Relaxed structures from a DFT study of the aqueous equilibrium [Co(OH)3(H2O)2]⁻ ⇌ [Co(OH)4]²⁻ + H2O + H⁺

They can include metastable forms and fragments. Learned potentials proposed many of the starting structures.

A dissolved species (1 Co, 4 H and 4 O atoms, charge -2, quartet), relaxed in B3LYP-D4 in a continuum of water:
9
pbc="F F F"
Co -0.003 -0.003 0.003
O 0.78 1.732 -0.604
O -1.797 -0.418 -0.773
O -0.238 0.127 1.983
O 1.241 -1.446 -0.6
H 0.88 1.763 -1.566
H -2.433 0.289 -0.597
H 0.605 0.273 2.435
H 0.965 -2.317 -0.281

A dissolved species (1 Co, 4 H and 4 O atoms, charge -2, quartet), relaxed in B3LYP-D4 in a continuum of water:
9
pbc="F F F"
Co -0.059 -0.19 0.005
O 0.378 -1.731 -1.201
O -1.338 -1.088 1.258
O -1.043 1.344 -0.799
O 1.675 0.435 0.759
H 0.983 -1.469 -1.91
H -1.713 -0.464 1.895
H -0.448 1.925 -1.295
H 1.565 1.238 1.289

A dissolved species (1 Co, 4 H and 4 O atoms, charge -2, quartet), relaxed in B3LYP-D4 in a continuum of water:
9
pbc="F F F"
Co -0.07 0.096 0.067
O 1.221 0.185 1.589
O -0.179 -1.692 -0.807
O 0.407 1.553 -1.21
O -1.887 0.471 0.828
H -2.138 -0.186 1.493
H 0.648 -1.929 -1.251
H -0.128 1.517 -2.016
H 2.126 -0.016 1.308

A dissolved species (1 Co, 4 H and 4 O atoms, charge -2, quartet), relaxed in B3LYP-D4 in a continuum of water:
9
pbc="F F F"
Co -0.004 0.013 0.001
O -0.426 -0.147 -1.945
O 1.837 -0.727 0.247
O -1.449 -0.967 0.97
O 0.026 1.872 0.73
H 0.699 2.416 0.296
H -1.309 0.191 -2.151
H 1.904 -1.639 -0.07
H -1.28 -1.012 1.922

A dissolved species (1 Co, 4 H and 4 O atoms, charge -2, quartet), relaxed in B3LYP-D4 in a continuum of water:
9
pbc="F F F"
Co -0.007 0.11 -0.099
O 1.31 -0.743 -1.332
O -1.827 -0.462 -0.691
O 0.078 2.101 -0.314
O 0.376 -0.272 1.82
H -1.944 -1.42 -0.616
H -0.578 2.55 0.238
H 2.218 -0.642 -1.013
H 0.374 -1.222 2.006

A dissolved species (1 Co, 4 H and 4 O atoms, charge -2, quartet), relaxed in B3LYP-D4 in a continuum of water:
9
pbc="F F F"
Co -0.108 0.073 -0.005
O 0.505 1.007 1.653
O 0.254 1.005 -1.733
O 0.703 -1.737 -0.173
O -2.093 0.141 0.269
H 1.199 1.031 -1.94
H -2.568 -0.253 -0.475
H 1.467 0.968 1.749
H 0.641 -2.234 0.655

A dissolved species (1 Co, 4 H and 4 O atoms, charge -2, quartet), relaxed in B3LYP-D4 in a continuum of water:
9
pbc="F F F"
Co -0.008 -0.002 -0.001
O -0.72 -1.781 0.56
O 0.225 0.2 -1.974
O -1.211 1.552 0.357
O 1.693 0.019 1.05
H -1.544 -2.002 0.104
H 0.83 -0.464 -2.334
H -1.436 1.624 1.296
H 2.171 0.853 0.942

A dissolved species (1 Co, 4 H and 4 O atoms, charge -2, quartet), relaxed in B3LYP-D4 in a continuum of water:
9
pbc="F F F"
Co -0.111 -0.035 -0.155
O 1.861 0.231 -0.217
O -0.893 1.23 -1.499
O -0.768 0.116 1.718
O -0.826 -1.764 -0.873
H -0.674 2.149 -1.294
H -0.542 -2.519 -0.337
H 2.311 -0.269 0.479
H -0.358 0.861 2.179

A dissolved species (1 Co, 4 H and 4 O atoms, charge -2, quartet), relaxed in B3LYP-D4 in a continuum of water:
9
pbc="F F F"
Co 0.078 -0.103 -0.027
O -0.728 -0.283 -1.848
O 1.946 -0.717 -0.416
O -0.647 -1.324 1.378
O -0.122 1.738 0.703
H 0.153 2.411 0.064
H -1.634 0.057 -1.872
H 2.501 -0.705 0.377
H -1.545 -1.075 1.64

A dissolved species (1 Co, 4 H and 4 O atoms, charge -2, quartet), relaxed in B3LYP-D4 in a continuum of water:
9
pbc="F F F"
Co 0.116 -0.015 0.092
O -0.531 -0.168 -1.789
O 2.028 -0.614 0.072
O -0.869 -1.196 1.368
O 0.008 1.845 0.802
H 0.382 2.49 0.184
H -1.443 0.141 -1.881
H 2.116 -1.517 -0.265
H -1.808 -0.966 1.416

A dissolved species with 12 outer waters (1 Co, 28 H and 16 O atoms, charge -2, quartet), relaxed in B3LYP-D4 in a continuum of water:
45
pbc="F F F"
Co -0.091 0.149 0.005
O 0.308 1.916 -0.839
O -1.892 -0.484 -0.587
O -0.035 0.361 1.984
O 1.206 -1.235 -0.614
H 0.196 1.81 -1.801
H -2.573 0.211 -0.517
H 0.881 0.528 2.278
H 0.785 -2.105 -0.748
O 3.25 -1.367 0.975
H 2.434 -1.362 0.361
H 3.218 -2.217 1.436
O 2.775 0.711 2.667
H 2.936 0.404 3.571
H 2.993 -0.068 2.091
O -0.752 -1.931 3.025
H 0.057 -2.454 3.121
H -0.446 -1.043 2.64
O 0.334 0.952 -3.725
H 1.178 0.589 -3.368
H -0.331 0.248 -3.537
O 2.922 2.13 -0.74
H 3.162 3.007 -1.072
H 1.909 2.11 -0.747
O -2.15 -2.735 0.735
H -2.138 -1.854 0.242
H -1.686 -2.532 1.58
O -0.192 -3.805 -0.836
H -0.937 -3.473 -0.267
H -0.589 -3.932 -1.711
O 2.646 -0.082 -2.511
H 2.908 0.714 -2.002
H 2.103 -0.599 -1.841
O -1.554 -1.016 -3.118
H -1.703 -0.83 -2.13
H -1.113 -1.878 -3.145
O -1.67 3.354 0.21
H -0.911 2.852 -0.219
H -1.617 3.096 1.16
O -3.769 1.768 -0.506
H -4.353 1.729 0.266
H -3.039 2.389 -0.242
O -1.453 2.381 2.817
H -0.913 1.571 2.521
H -2.295 2.021 3.135

A dissolved species with 12 outer waters (1 Co, 28 H and 16 O atoms, charge -2, quartet), relaxed in B3LYP-D4 in a continuum of water:
45
pbc="F F F"
Co -0.302 -0.008 0.353
O 0.196 1.751 -0.429
O -2.1 -0.615 -0.303
O -0.432 0.194 2.33
O 1.033 -1.377 -0.198
H 0.272 1.669 -1.397
H -2.794 0.013 -0.054
H 0.432 0.49 2.677
H 0.647 -2.27 -0.285
O -1.828 -0.656 -2.906
H -1.983 -0.633 -1.905
H -2.643 -0.312 -3.3
O -1.893 3.257 0.354
H -1.117 2.724 0.019
H -2.119 2.825 1.206
O -1.108 -2.111 3.345
H -1.727 -1.928 4.066
H -0.832 -1.199 2.991
O 0.36 0.963 -3.306
H 1.11 0.39 -3.008
H -0.444 0.396 -3.196
O -0.246 -3.992 -0.4
H 0.209 -4.623 0.177
H -1.022 -3.671 0.133
O 2.342 -0.675 -2.332
H 3.099 -0.162 -2.013
H 1.847 -0.969 -1.492
O -2.405 1.853 2.756
H -1.616 1.225 2.644
H -2.205 2.373 3.548
O 2.3 2.69 0.762
H 2.086 3.601 1.011
H 1.48 2.349 0.263
O 2.359 0.95 2.929
H 2.362 1.606 2.191
H 2.602 0.098 2.494
O 2.88 -1.454 1.646
H 3.73 -1.466 1.183
H 2.176 -1.447 0.913
O -2.332 -2.923 0.977
H -2.314 -2.044 0.488
H -1.953 -2.703 1.86
O 0.655 1.704 -5.918
H 0.551 1.445 -4.967
H 0.687 2.672 -5.906

A dissolved species with 12 outer waters (1 Co, 28 H and 16 O atoms, charge -2, quartet), relaxed in B3LYP-D4 in a continuum of water:
45
pbc="F F F"
Co -0.248 0.003 0.109
O 0.515 1.702 -0.638
O -2.111 -0.194 -0.605
O -0.31 0.095 2.095
O 0.888 -1.493 -0.531
H 0.016 2.442 -0.243
H -2.322 0.516 -1.228
H 0.562 0.328 2.466
H 0.496 -2.331 -0.23
O -1.815 -2.029 2.571
H -1.149 -1.284 2.485
H -2.633 -1.594 2.248
O -1.206 3.674 0.738
H -0.678 4.335 1.209
H -1.55 3.074 1.446
O 2.971 1.521 0.362
H 3.243 0.624 0.049
H 2.051 1.643 -0.028
O -0.945 -3.678 0.484
H -1.481 -3.364 -0.28
H -1.256 -3.121 1.237
O -2.133 1.846 2.578
H -2.115 2.107 3.51
H -1.375 1.166 2.459
O 3.688 -0.953 -3.316
H 3.9 -0.052 -3.601
H 2.693 -1 -3.33
O -2.379 -2.573 -1.643
H -3.32 -2.798 -1.598
H -2.314 -1.629 -1.279
O 0.986 -1.147 -3.163
H 0.913 -1.332 -2.177
H 0.658 -0.222 -3.254
O 2.355 0.922 2.943
H 2.319 1.753 3.439
H 2.609 1.188 2.018
O 3.492 -1.077 -0.473
H 3.694 -1.032 -1.432
H 2.51 -1.299 -0.449
O -3.769 -0.243 1.463
H -3.191 -0.223 0.641
H -3.407 0.5 1.988
O 0.116 1.505 -3.196
H 0.28 1.643 -2.2
H 0.752 2.082 -3.643

A dissolved species with 12 outer waters (1 Co, 28 H and 16 O atoms, charge -2, quartet), relaxed in B3LYP-D4 in a continuum of water:
45
pbc="F F F"
Co -0.34 0.052 0.231
O 0.181 1.7 -0.765
O -2.167 -0.535 -0.344
O -0.4 0.406 2.194
O 1.004 -1.353 -0.18
H -0.405 2.435 -0.501
H -2.807 0.188 -0.264
H 0.468 0.746 2.482
H 1.042 -2.037 0.514
O 0.717 1.834 -3.303
H 1.246 2.638 -3.412
H 0.492 1.798 -2.31
O -2.955 -2.544 1.148
H -2.696 -1.759 0.564
H -3.873 -2.375 1.407
O 2.679 1.988 0.061
H 3.049 1.16 -0.326
H 1.72 1.96 -0.244
O -1.059 -1.986 3.117
H -0.791 -1.06 2.825
H -1.787 -2.224 2.496
O -2.278 2.188 2.38
H -1.525 1.501 2.363
H -2.209 2.629 3.239
O 2.248 -0.439 -3.675
H 1.73 0.398 -3.588
H 1.616 -1.138 -3.37
O 3.341 -0.48 -1.042
H 3.126 -0.414 -1.999
H 2.486 -0.847 -0.655
O -2.113 -1.371 -2.83
H -2.76 -2.089 -2.894
H -2.173 -1.046 -1.873
O 2.297 1.411 2.696
H 2.349 2.25 3.178
H 2.473 1.65 1.747
O 1.031 -3.328 2.001
H 0.256 -2.89 2.445
H 0.685 -4.17 1.673
O -1.665 3.748 0.227
H -1.89 3.238 1.048
H -1.144 4.503 0.54
O 0.519 -2.307 -2.593
H 0.694 -1.997 -1.65
H -0.411 -2.031 -2.759

A dissolved species with 12 outer waters (1 Co, 28 H and 16 O atoms, charge -2, quartet), relaxed in B3LYP-D4 in a continuum of water:
45
pbc="F F F"
Co -0.091 0.336 -0.579
O 0.993 1.907 -1.193
O -1.824 0.179 -1.54
O -0.29 0.484 1.389
O 0.915 -1.313 -1.06
H 1.037 1.955 -2.159
H -2.374 0.974 -1.497
H 0.031 1.323 1.772
H 0.433 -2.116 -0.802
O 0.412 -1.775 2.445
H 0.17 -0.853 2.084
H -0.064 -1.85 3.285
O -2.963 -1.885 -0.335
H -2.198 -2.433 -0.046
H -2.564 -1.097 -0.816
O 0.628 3.053 2.441
H 0.436 3.495 1.58
H 1.6 2.892 2.424
O -5.522 -2.174 0.571
H -5.567 -1.638 1.377
H -4.593 -2.063 0.253
O 3.347 2.474 2.301
H 3.912 3.261 2.295
H 3.403 2.107 1.374
O 3.268 -1.309 0.054
H 3.859 -1.772 -0.557
H 2.348 -1.358 -0.377
O -0.703 -3.291 0.488
H -0.307 -2.805 1.26
H -0.778 -4.215 0.768
O 1.917 -0.974 -3.484
H 2.804 -0.637 -3.293
H 1.514 -1.142 -2.579
O -2.823 -0.131 1.998
H -3.006 -0.761 1.274
H -1.884 0.158 1.808
O 3.408 1.455 -0.186
H 3.435 0.473 -0.099
H 2.508 1.642 -0.594
O 0.074 4.08 -0.08
H 0.44 3.269 -0.568
H 0.658 4.812 -0.327
O -1.683 -0.931 -3.939
H -1.756 -0.491 -3.038
H -2.558 -1.313 -4.096

A dissolved species with 12 outer waters (1 Co, 28 H and 16 O atoms, charge -2, quartet), relaxed in B3LYP-D4 in a continuum of water:
45
pbc="F F F"
Co 0.368 -0.357 0.138
O 1.089 1.506 0.064
O -1.108 -0.568 -1.195
O -0.294 -0.684 1.981
O 1.861 -1.597 -0.348
H 1.502 1.676 -0.803
H -1.611 0.259 -1.298
H 0.407 -0.532 2.643
H 1.637 -2.531 -0.228
O -1.567 -3.025 1.955
H -2.139 -2.856 1.178
H -1.045 -2.172 2.029
O -1.054 3.01 0.466
H -1.699 2.704 -0.206
H -0.223 2.469 0.284
O 2.276 -0.967 -2.892
H 1.375 -1.08 -3.274
H 2.154 -1.254 -1.936
O -2.928 1.784 -1.248
H -3.545 2.151 -1.897
H -3.483 1.288 -0.591
O 4.204 -0.986 0.641
H 4.784 -0.838 -0.12
H 3.311 -1.258 0.245
O 3.095 1.308 1.774
H 2.333 1.433 1.123
H 3.596 0.55 1.393
O -2.108 1.188 2.355
H -1.416 0.459 2.251
H -1.762 1.907 1.779
O -3.009 -2.067 -0.273
H -3.432 -2.537 -1.006
H -2.247 -1.524 -0.684
O -4.122 0.304 0.715
H -3.428 0.585 1.367
H -3.827 -0.583 0.404
O 1.879 0.02 3.835
H 2.334 0.539 3.118
H 1.54 0.688 4.449
O -0.399 -1.28 -3.613
H -0.732 -0.596 -4.212
H -0.698 -0.988 -2.688
O 2.4 1.736 -2.558
H 3.329 1.966 -2.411
H 2.402 0.752 -2.705
